Relaxed structures: amorphous Sn12Ga10Te52S26

A learned potential made each cell by melting and quenching, and DFT then relaxed it at 0 K.

A cell of the glass, with its volume free (10 Ga, 26 S, 12 Sn and 52 Te atoms), relaxed in r2SCAN+rVV10:
100
Lattice="14.6137 0 0 0 14.6137 0 0 0 14.6137" pbc="T T T"
Ga 7.585 2.778 0.002
Te 12.689 4.282 0.124
Te 11.183 10.588 0.355
Te 2.11 6.374 0.568
Te 7.668 13.32 0.667
Te 0.828 10.697 0.77
Sn 4.15 14.08 0.817
Te 2.513 2.309 0.901
Te 14.047 6.576 1.235
Te 12.78 1.451 1.55
Te 1.219 13.367 1.569
Te 4.868 9.267 1.658
Ga 8.888 4.655 1.911
S 7.196 6.248 2.044
Te 8.4 10.919 1.993
S 8.257 2.464 2.165
Te 12.484 13.241 2.241
Te 3.037 4.93 2.833
Sn 9.185 7.867 2.823
Te 0.511 1.939 2.924
S 10.651 5.662 2.949
Te 0.093 9.33 3.051
Sn 5.726 2.321 3.273
Te 11.826 9.645 3.311
Te 10.018 13.521 3.484
Te 3.195 13.095 3.62
Te 6.069 10.678 3.656
Te 4.379 6.93 4.334
Te 7.064 14.578 4.569
Te 2.984 0.947 4.982
S 9.812 2.943 5.143
Sn 11.031 0.873 5.176
S 6.454 3.93 5.166
Te 0.537 6.486 5.161
S 8.211 7.357 5.21
Te 13.721 12.721 5.339
Te 3.004 9.034 5.649
Sn 10.461 5.57 5.659
Te 13.762 0.884 5.777
S 8.791 11.184 5.849
Te 12.017 8.471 6.022
Te 13.514 4.465 6.076
Ga 4.7 5.003 6.193
Te 5.068 14.245 6.504
S 2.806 3.725 6.558
Sn 7.825 2.234 6.731
Sn 9.328 8.973 6.659
S 10.037 14.56 7.31
Te 1.236 7.453 7.677
Te 2.558 11.655 7.727
Ga 9.343 12.342 7.71
S 8.52 4.603 8.037
S 5.154 6.192 8.043
Te 14.408 12.182 8.001
Te 5.833 10.554 8.153
S 11.789 2.994 8.576
Te 14.127 5.404 8.794
S 11.053 11.4 8.793
Te 6.986 13.005 8.753
Sn 3.237 3.101 8.867
S 5.6 2.537 8.978
Ga 6.494 4.711 9.046
Ga 10.889 1.035 9.143
Te 1.512 0.904 9.327
Te 8.485 8.484 9.277
Te 10.954 7.143 9.537
Te 13.897 9.457 9.513
Ga 9.971 3.851 9.647
Te 2.208 10.013 10.194
S 9.037 1.751 10.318
S 12.419 14.455 10.356
Te 3.369 13.835 10.564
Te 5.162 10.039 10.795
Ga 11.203 12.476 10.759
Sn 4.417 6.84 11.142
S 10.399 5.467 11.157
Te 2.671 4.377 11.325
S 6.597 5.252 11.269
Te 14.148 7.157 11.276
S 9.21 12.942 11.659
Te 0.678 12.398 11.787
Sn 5.384 2.979 11.973
Te 12.851 10.778 12.072
Te 13.397 3.494 12.174
Ga 9.22 0.497 12.295
Ga 12.61 0.922 12.424
Te 1.724 8.274 12.622
S 3.679 0.367 12.7
Sn 1.442 1.828 12.725
Te 8.233 8.342 13.008
Te 6.555 11.987 13.082
S 7.204 1.019 13.263
S 14.414 14.307 13.275
S 4.754 7.218 13.639
S 10.826 1.004 13.758
Sn 6.899 6.095 14.145
S 9.034 4.544 14.168
Te 10.624 7.955 14.243
Te 4.189 11.154 14.298
S 5.573 3.897 14.489

A cell of the glass, with its volume free (10 Ga, 26 S, 12 Sn and 52 Te atoms), relaxed in r2SCAN+rVV10:
100
Lattice="14.5616 0 0 0 14.5616 0 0 0 14.5616" pbc="T T T"
Te 12.828 9.138 0.258
Sn 14.188 2.328 0.395
S 8.836 4.084 0.478
Te 6.673 11.664 0.77
Te 10.062 8.832 0.884
Te 9.314 14.3 1.018
Te 3.268 14.296 1.081
Sn 0.666 6.383 1.282
Ga 2.934 3.58 1.352
S 3.347 5.799 1.536
Te 7.019 1.196 1.612
S 4.319 8.861 1.904
Te 14.433 14.233 1.921
Sn 6.83 8.446 1.986
Te 11.98 5.397 2.149
Te 11.8 2.6 2.22
S 0.89 3.571 2.324
Te 11.998 12.527 2.444
Te 13.723 10.25 2.616
S 4.585 2.882 2.849
S 7.391 6.083 3.029
Te 9.721 10.615 3.003
Te 3.844 12.379 2.956
S 0.785 7.947 3.382
Ga 2.962 8.256 3.635
Te 13.767 1.657 4.278
Te 3.105 1.557 4.444
Te 9.7 0.193 4.479
S 6.813 9.162 4.64
Te 7.974 2.552 4.732
Sn 5.648 4.764 4.662
Te 10.943 8.584 4.86
S 3.812 6.59 5.003
Sn 8.469 7.149 5.016
Te 4.925 14.043 5.002
S 3.297 10.019 5.208
S 14.343 11.676 5.401
Te 14.155 5.19 5.49
Te 10.138 4.474 5.854
Te 7.681 11.834 6.042
Te 11.816 0.691 6.088
S 0.881 0.825 6.269
Sn 5.035 8.426 6.338
Ga 1.373 10.351 6.469
Te 12.052 6.444 6.734
Sn 12.027 11.684 6.842
Te 4.063 3.142 6.982
Ga 0.444 13.305 6.96
Te 6.531 1.595 7.087
S 0.192 8.545 7.104
Te 6.92 6.373 7.216
Te 8.756 13.93 7.669
Te 0.816 4.629 7.908
S 2.053 11.984 7.951
Te 5.981 10.719 8.234
Sn 8.789 4.03 8.536
Ga 1.167 7.19 8.649
S 13.35 13.217 8.583
Te 3.771 7.294 8.743
Te 12.411 9.538 8.828
Te 8.338 9.094 8.963
Te 12.683 2.991 9.081
Te 3.69 14.512 9.216
S 10.183 5.936 9.628
Te 10.277 1.765 9.789
Te 4.642 4.013 9.795
Te 10.259 10.906 10.03
Sn 0.205 11.431 9.955
Te 7.458 13.185 10.027
Te 3.968 9.679 10.215
Te 5.784 1.373 10.318
S 2.373 3.429 10.366
S 0.345 7.93 10.622
Te 14.453 1.496 10.978
Sn 12.487 5.427 11.038
Te 7.084 8.125 11.265
Ga 8.968 6.336 11.515
Te 2.079 13.852 11.532
S 7.711 4.392 11.788
Te 4.54 12.289 11.851
S 3.585 6.088 12.272
Ga 1.439 7.034 12.347
Te 12.39 0.32 12.379
Ga 2.293 4.178 12.551
Te 12.868 12.148 12.771
Te 8.803 14 12.771
Sn 9.292 2.621 12.864
S 11.619 3.661 12.887
S 0.28 5.126 13.021
S 10.573 7.005 13.031
Te 8.204 11.244 13.07
S 2.965 2.542 13.919
Te 5.61 0.044 14.07
Sn 6.442 4.598 14.12
S 6.241 7.204 14.106
S 1.913 8.424 14.09
Te 4.316 10.677 14.107
Te 0.722 12.544 14.119
Ga 10.745 5.207 14.405
Ga 3.898 7.205 14.394

A cell of the glass, with its volume free (10 Ga, 26 S, 12 Sn and 52 Te atoms), relaxed in r2SCAN+rVV10:
100
Lattice="14.6193 0 0 0 14.6193 0 0 0 14.6193" pbc="T T T"
Te 14.193 8.732 0.33
Te 4.856 5.577 0.445
Te 0.001 12.557 0.383
Te 12.563 6.533 0.541
Te 9.418 9.03 0.476
S 3.791 1.674 0.896
S 0.082 1.903 0.977
Te 1.746 5.286 1.302
S 2.125 13.216 1.343
Te 7.463 2.276 1.574
Te 9.195 13.295 1.71
Sn 5.638 14.45 1.698
Ga 12.553 1.307 1.837
Te 5.716 10.766 1.803
Ga 1.892 0.817 1.887
Ga 4.99 3.387 1.873
Te 9.111 6.607 2.031
Te 1.529 7.934 2.285
Te 12.445 10.198 2.688
S 11.625 3.065 2.86
S 13.23 14.105 2.997
Te 6.339 6.954 3.132
Te 8.05 11.176 3.273
Te 0.912 4.371 3.784
S 4.417 3.691 4.059
S 6.266 0.488 4.197
S 2.085 0.739 4.158
Te 13.158 5.721 4.317
Te 0 10.004 4.404
S 4.27 12.123 4.42
Te 10.045 7.545 4.487
Te 3.697 7.589 4.494
Sn 1.836 12.785 4.474
Te 8.421 3.849 4.598
S 9.86 0.131 4.696
Ga 11.769 13.545 4.712
Ga 10.619 2.248 4.758
Sn 14.23 1.48 4.864
Te 10.97 11.098 4.94
Ga 6.077 2.578 5.094
Te 7.493 8.373 5.317
Ga 5.274 13.652 5.699
Te 13.847 7.772 6.011
Sn 3.163 5.181 6.218
S 13.401 14.013 6.337
S 11.733 2.734 6.686
Te 2.541 9.212 6.707
S 8.701 4.84 6.794
S 7.291 13.373 6.92
Te 1.878 2.513 7.098
S 5.791 2.436 7.301
Sn 8.572 1.109 7.402
Te 5.048 10.248 7.377
Te 1.824 13.63 7.396
S 4.112 14.312 7.541
S 5.175 6.051 7.585
Te 8.732 10.747 7.617
Ga 12.216 0.788 7.754
Ga 6.753 4.389 7.901
Te 9.84 8.223 7.979
Te 13.196 10.919 8.252
S 1.938 6.191 8.41
S 10.47 14.095 8.388
Sn 0.846 4.061 9.128
Te 1.155 10.342 9.244
Sn 6.542 13.339 9.301
S 13.155 4.716 9.366
S 13.695 1.08 9.477
Sn 9.778 4.957 9.59
S 7.54 0.871 9.909
Sn 4.015 6.138 9.947
Te 11.645 9.239 9.887
S 7.337 4.504 10.075
Te 4.626 10.004 10.128
Te 8.423 11.463 10.352
Ga 12.671 2.798 10.506
Te 6.113 7.795 10.833
Te 14.547 8.15 10.792
Sn 9.776 14.426 10.841
Te 4.256 13.596 10.854
S 10.435 2.68 10.993
Te 4.536 3.579 10.966
Te 12.902 13.399 11.347
Te 9.888 6.946 11.817
Te 1.886 3.53 11.872
Te 1.862 0.711 12.105
Te 2.171 7.136 12.115
Te 12.469 6.13 12.397
Te 1.115 11.746 12.493
S 13.491 2.979 12.655
Te 11.988 11.464 13.177
Te 5.254 12.662 13.227
Te 3.452 10.462 13.325
Sn 13.921 0.59 13.428
Te 7.5 2.775 13.462
Sn 10.976 3.22 13.573
Te 7.364 5.553 13.736
Te 9.307 12.067 13.844
Te 6.835 9.089 14.31
S 11.522 0.734 14.474

A cell of the glass, with its volume free (10 Ga, 26 S, 12 Sn and 52 Te atoms), relaxed in r2SCAN+rVV10:
100
Lattice="14.6301 0 0 0 14.6301 0 0 0 14.6301" pbc="T T T"
Te 5.86 4.091 0.046
S 0.185 0.358 0.109
S 6.825 0.645 0.253
Te 3.663 5.688 0.386
S 11.831 6.055 0.382
Ga 14.182 5.8 0.569
Ga 11.931 8.358 0.627
Ga 2.331 0.596 0.674
S 14.606 3.571 0.692
S 10.015 9.596 0.719
S 12.721 11.997 1.03
Sn 11.933 2.812 1.217
S 3.768 13.418 1.155
Te 1.425 9.934 1.763
Ga 13.777 13.895 1.776
Ga 10.179 0.001 1.924
Te 6.493 9.183 1.898
S 9.228 2.095 2.148
S 3.101 1.946 2.393
Sn 1.846 4.427 2.384
S 0.501 6.492 2.498
Sn 6.734 13.088 2.509
S 12.241 0.638 2.737
Ga 11.169 6.186 2.665
S 8.946 6.473 2.725
S 9.278 12.731 2.756
S 12.369 8.198 2.933
Sn 10.557 10.074 3.122
S 0.764 13.621 3.337
Sn 5.406 3.498 3.497
S 11.87 4.178 3.537
Sn 0.234 11.323 3.925
S 3.544 5.131 4.047
Te 4.707 9.292 4.001
S 7.035 0.545 4.076
Ga 9.937 2.889 4.161
Te 8.684 8.412 4.411
Te 0.153 2.91 4.468
Sn 2.399 1.275 4.79
Te 12.178 11.683 4.839
S 3.469 13.738 5.143
Te 8.198 4.649 5.164
Te 5.871 11.476 5.204
S 4.42 2.482 5.776
Sn 5.495 0.271 5.861
Te 1.376 7.961 5.88
Te 10.814 1.424 6.181
Te 1.772 10.729 6.2
Te 11.32 6.267 6.313
Te 9.239 13.523 6.258
Te 8.236 10.576 6.579
Te 0.114 4.749 6.785
Te 13.602 13.44 6.96
Te 3.776 7.37 7.059
Te 12.689 8.456 7.186
Te 8.079 3.149 7.542
Te 0.857 1.088 7.597
Te 7.068 7.413 7.961
Te 2.318 3.696 8.175
Te 6.507 14.417 8.398
Te 11.371 4.004 8.55
Te 6.029 4.827 8.499
Te 10.595 13.071 8.72
Te 10.54 10.37 8.764
Te 14.462 11.656 8.884
Te 14.338 7.027 8.999
Te 2.383 14.016 9.238
Te 4.183 10.733 9.277
Te 9.462 7.092 9.407
Te 4.468 1.179 9.741
Te 3.195 6.667 9.687
Te 6.587 9.74 10.332
Te 11.211 1.799 10.461
Te 0.489 3.306 10.541
Te 12.276 5.876 10.486
Te 2.521 9.209 10.835
Te 13.045 12.877 11.018
S 8.166 13.898 11.392
Te 8.097 2.801 11.482
Te 5.777 4.244 11.709
Te 9.302 8.56 11.789
Sn 0.69 0.321 11.946
Sn 6.927 11.894 12.013
S 4.694 12.897 12.368
Te 12.92 2.557 12.469
Te 2.168 4.7 12.537
Te 1.077 11.82 12.618
Te 9.741 4.595 12.974
Te 0.489 6.895 12.966
S 3.288 1.382 13.398
Te 8.014 6.633 13.44
S 13.118 9.158 13.538
Sn 10.762 11.711 13.712
Ga 8.324 14.12 13.661
Ga 4.915 14.536 13.966
Sn 3.334 11.511 14.241
S 7.936 11.855 14.226
Te 4.859 9.184 14.266
S 10.489 14.45 14.257
Ga 14.329 10.748 14.615

A cell of the glass, with its volume free (10 Ga, 26 S, 12 Sn and 52 Te atoms), relaxed in r2SCAN+rVV10:
100
Lattice="14.5799 0 0 0 14.5799 0 0 0 14.5799" pbc="T T T"
Te 10.707 0.755 0.01
Te 4.408 8.675 0.068
S 12.937 9.119 0.214
Sn 0.979 9.362 0.156
Te 0.079 1.15 0.543
Te 3.375 3.879 0.521
Te 13.233 5.231 0.574
Te 5.138 1.76 1.192
Te 8.19 9.507 1.228
Te 7.779 5.372 1.261
Te 5.834 12.386 1.621
S 12.756 12.684 1.741
S 1.027 7.493 2.008
Te 10.51 2.43 2.182
Sn 12.976 7.594 2.31
S 1.354 10.986 2.391
Te 1.727 14.558 2.416
Te 4.648 8.998 2.822
Te 6.616 3.28 2.937
S 10.446 7.384 2.927
Te 10.366 12.916 2.903
Te 2.116 4.297 3.04
Sn 10.325 10.027 3.284
Ga 13.91 11.527 3.324
Ga 2.031 9.023 3.366
Te 12.791 1.703 3.57
Te 4.777 6.064 3.616
S 7.864 13.119 3.579
S 12.791 9.593 3.954
S 13.266 5.913 4.179
Te 1.626 1.773 4.508
S 9.929 4.212 4.817
Ga 11.05 6.174 4.792
Te 7.23 6.467 4.984
S 5.196 0.044 5.334
Ga 7.749 11.655 5.298
S 9.141 9.881 5.391
Te 13.242 13.046 5.374
S 5.654 10.735 5.548
Ga 11.586 2.902 5.598
S 1.902 8.579 5.572
Sn 7.952 0.697 5.662
S 2.406 12.126 5.702
Ga 3.297 6.709 5.787
S 1.692 5.096 5.873
Ga 4.547 12.67 6.334
Sn 14.423 6.783 6.356
S 4.605 3.56 6.473
Te 1.056 13.942 6.507
S 10.792 1.033 6.626
S 10.671 7.233 6.81
S 13.05 4.177 6.904
Sn 6.718 8.677 7.014
S 8.446 13.082 6.956
Ga 4.908 1.38 7.204
Sn 6.397 5.016 7.573
S 4.66 7.023 7.6
Te 12.633 9.644 8.014
Sn 11.419 5.425 8.243
S 6.97 1.327 8.265
Sn 2.653 3.621 8.354
S 3.071 1.114 8.459
Te 2.653 9.865 8.538
S 4.805 12.778 8.547
Ga 6.889 13.627 8.579
S 9.715 3.851 8.826
Te 13.979 2.139 8.92
Sn 11.041 1.658 9.007
Te 10.254 10.936 9.135
Te 14.329 11.569 9.119
Te 1.392 7.542 9.481
Te 6.152 10.198 9.98
Te 12.166 13.146 10.074
Te 8.397 6.632 10.217
Te 12.753 6.549 10.377
Te 8.025 12.559 10.687
Te 4.277 4.077 10.92
Te 14.381 0.295 10.982
Te 14.463 4.344 11.149
Te 3.492 10.524 11.137
Te 9.505 0.393 11.289
Te 3.366 6.693 11.325
Te 5.463 0.915 11.436
Sn 10.75 9.425 11.732
Te 0.357 10.215 11.668
Te 8.216 4.187 11.758
Te 7.672 8.718 11.918
Te 12.242 2.468 12.793
Sn 1.744 2.35 13.058
Te 3.525 0.04 13.194
S 10.597 11.504 13.239
Te 7.603 1.229 13.308
Te 0.831 6.015 13.349
Te 0.031 12.422 13.316
Te 6.258 5.069 13.537
Te 10.897 4.821 13.555
Te 9.576 7.654 14.225
Te 4.03 11.472 14.206
Ga 12.485 11.368 14.477
Te 8.085 11.958 14.547

A cell of the glass, with its volume free (10 Ga, 26 S, 12 Sn and 52 Te atoms), relaxed in r2SCAN+rVV10:
100
Lattice="14.5761 0 0 0 14.5761 0 0 0 14.5761" pbc="T T T"
Te 3.023 2.081 0.13
Te 9.041 6.713 0.084
Sn 12.503 11.728 0.269
Te 10.121 2.634 0.364
Te 13.159 5.394 0.51
S 0.462 13.429 0.89
Te 0.835 7.114 1.202
Te 5.678 2.309 1.282
Te 11.4 7.449 1.314
Te 3.409 8.936 1.325
Sn 2.92 13.723 1.354
Te 10.225 13.685 1.632
Te 12.597 2.564 1.84
Te 6.05 5.927 2.298
Te 2.323 4.958 2.38
Te 5.885 12.485 2.573
Te 8.543 2.396 2.669
Te 9.667 11.153 2.652
Te 14.531 10.743 2.825
Te 2.807 11.041 3.086
Te 6.329 8.506 3.237
Te 12.196 0.1 3.389
Te 0.582 3.132 3.456
S 2.777 0.205 3.746
Te 8.662 5.051 3.785
Te 14.057 8.268 3.984
Sn 4.029 2.647 4.29
Te 11.519 4.835 4.534
Te 7.776 11.83 4.537
Ga 4.772 13.915 4.455
Te 8.693 7.976 4.791
S 6.011 1.18 5.046
Te 12.942 12.048 5.048
Te 3.075 7.154 5.423
Sn 9.453 0.127 5.616
Te 14.247 4.874 5.735
Te 5.594 5.013 6.047
Te 4.528 9.438 6.018
S 14.101 0.734 6.242
Te 12.665 9.427 6.213
S 4.614 12.831 6.44
S 2.719 2.526 6.592
Sn 1.827 13.279 6.568
Te 8.029 3.784 6.66
S 11.166 12.946 6.744
Te 10.557 6.206 6.917
Ga 0.445 2.62 7.038
S 10.729 1.775 7.469
Ga 12.351 0.174 7.608
Te 7.506 9.004 7.57
Sn 5.577 0.419 7.658
S 8.01 13.953 7.737
Te 13.123 6.7 7.88
Te 2.097 6.517 7.962
Sn 3.905 4.08 8.284
S 1.235 11.173 8.291
Ga 8.998 1.098 8.845
Te 9.959 8.575 8.84
Sn 13.137 11.394 8.768
S 2.44 14.542 8.793
S 7.532 2.861 8.933
Sn 3.58 9.193 8.862
S 0.098 3.342 9.141
Te 5.991 7.519 9.381
S 4.473 11.526 9.544
S 13.243 14.131 9.626
Ga 2.358 12.524 9.771
Te 11.713 4.287 10.211
S 10.355 11.978 10.268
Te 1.395 1.978 10.707
Te 9.132 4.991 10.705
S 13.472 9.697 10.689
S 6.296 13.969 10.819
S 9.763 0.899 11.032
Ga 11.443 13.773 10.986
Te 0.932 6.896 11.274
Te 5.173 2.686 11.476
S 7.512 10.327 11.535
Ga 5.773 11.839 11.452
Te 2.77 8.914 11.744
Te 9.436 7.519 11.86
S 1.489 12.492 11.897
Te 3.007 5.1 11.957
Ga 0.582 10.425 12.022
Ga 7.924 0.048 12.237
Ga 9.375 11.515 12.23
Te 12.294 2.565 12.336
Te 4.058 0.457 12.641
Te 0.251 3.672 12.729
Te 6.354 7.044 12.714
Sn 12.441 8.438 12.887
S 12.371 13.679 13.099
Sn 0.227 14.507 13.158
S 4.633 11.289 13.305
Te 7.271 2.518 13.365
S 10.655 10.246 13.66
S 8.489 13.045 13.7
Sn 6.631 9.877 13.997
S 14.341 9.846 14.054
Te 4.236 6.145 14.319
